Relaxed crystal structures

Ni6GaO8 (Fm-3m), relaxed in r2SCAN:
{"group": "Fm-3m", "cell": {"a": 8.271}, "sites": [["Ni", "24d", 0, 0.25, 0.25], ["Ga", "4a", 0, 0, 0], ["O", "8c", 0.25, 0.25, 0.25], ["O", "24e", 0.2365, 0, 0]]}

Ni8O7 (Fm-3m), relaxed in r2SCAN:
{"group": "Fm-3m", "cell": {"a": 8.241}, "sites": [["O", "24d", 0, 0.25, 0.25], ["O", "4a", 0, 0, 0], ["Ni", "8c", 0.25, 0.25, 0.25], ["Ni", "24e", 0.2584, 0, 0]]}

Li2Ni6O7 (Fm-3m), relaxed in r2SCAN:
{"group": "Fm-3m", "cell": {"a": 8.041}, "sites": [["O", "24d", 0, 0.25, 0.25], ["O", "4a", 0, 0, 0], ["Li", "8c", 0.25, 0.25, 0.25], ["Ni", "24e", 0.2556, 0, 0]]}

Cu6Ni2O7 (Fm-3m), relaxed in r2SCAN:
{"group": "Fm-3m", "cell": {"a": 8.328}, "sites": [["O", "24d", 0, 0.25, 0.25], ["O", "4a", 0, 0, 0], ["Ni", "8c", 0.25, 0.25, 0.25], ["Cu", "24e", 0.2544, 0, 0]]}

V8O7 (Fm-3m), relaxed in r2SCAN:
{"group": "Fm-3m", "cell": {"a": 8.477}, "sites": [["O", "24d", 0, 0.25, 0.25], ["O", "4a", 0, 0, 0], ["V", "8c", 0.25, 0.25, 0.25], ["V", "24e", 0.2629, 0, 0]]}

V8O7 (Fm-3m), no spin, relaxed in r2SCAN:
{"group": "Fm-3m", "cell": {"a": 8.217}, "sites": [["O", "24d", 0, 0.25, 0.25], ["O", "4a", 0, 0, 0], ["V", "8c", 0.25, 0.25, 0.25], ["V", "24e", 0.2764, 0, 0]]}

Nb6V2O7 (Fm-3m), relaxed in r2SCAN:
{"group": "Fm-3m", "cell": {"a": 8.789}, "sites": [["O", "24d", 0, 0.25, 0.25], ["O", "4a", 0, 0, 0], ["V", "8c", 0.25, 0.25, 0.25], ["Nb", "24e", 0.271, 0, 0]]}

Ni6Ga2O7 (Fm-3m), relaxed in r2SCAN:
{"group": "Fm-3m", "cell": {"a": 8.359}, "sites": [["O", "24d", 0, 0.25, 0.25], ["O", "4a", 0, 0, 0], ["Ga", "8c", 0.25, 0.25, 0.25], ["Ni", "24e", 0.2584, 0, 0]]}

Ni8O7 (P-3m1), relaxed in r2SCAN:
{"group": "P-3m1", "cell": {"a": 2.916, "c": 18.868}, "sites": [["O", "1a", 0, 0, 0], ["Ni", "2d", "1/3", "2/3", 0.0642], ["O", "2d", "1/3", "2/3", 0.8715], ["Ni", "2c", 0, 0, 0.1928], ["O", "2d", "1/3", "2/3", 0.2571], ["Ni", "2d", "1/3", "2/3", 0.6786], ["O", "2c", 0, 0, 0.3851], ["Ni", "2d", "1/3", "2/3", 0.4497]]}

Ni8O7 (Pmmm), relaxed in r2SCAN:
{"group": "Pmmm", "cell": {"a": 5.844, "b": 2.909, "c": 8.228}, "sites": [["O", "1b", 0.5, 0, 0], ["O", "1c", 0, 0, 0.5], ["O", "1d", 0.5, 0, 0.5], ["O", "4x", 0.2477, 0.5, 0.2464], ["Ni", "2q", 0, 0, 0.2343], ["Ni", "2s", 0.5, 0, 0.2488], ["Ni", "2k", 0.2356, 0.5, 0], ["Ni", "2l", 0.2463, 0.5, 0.5]]}
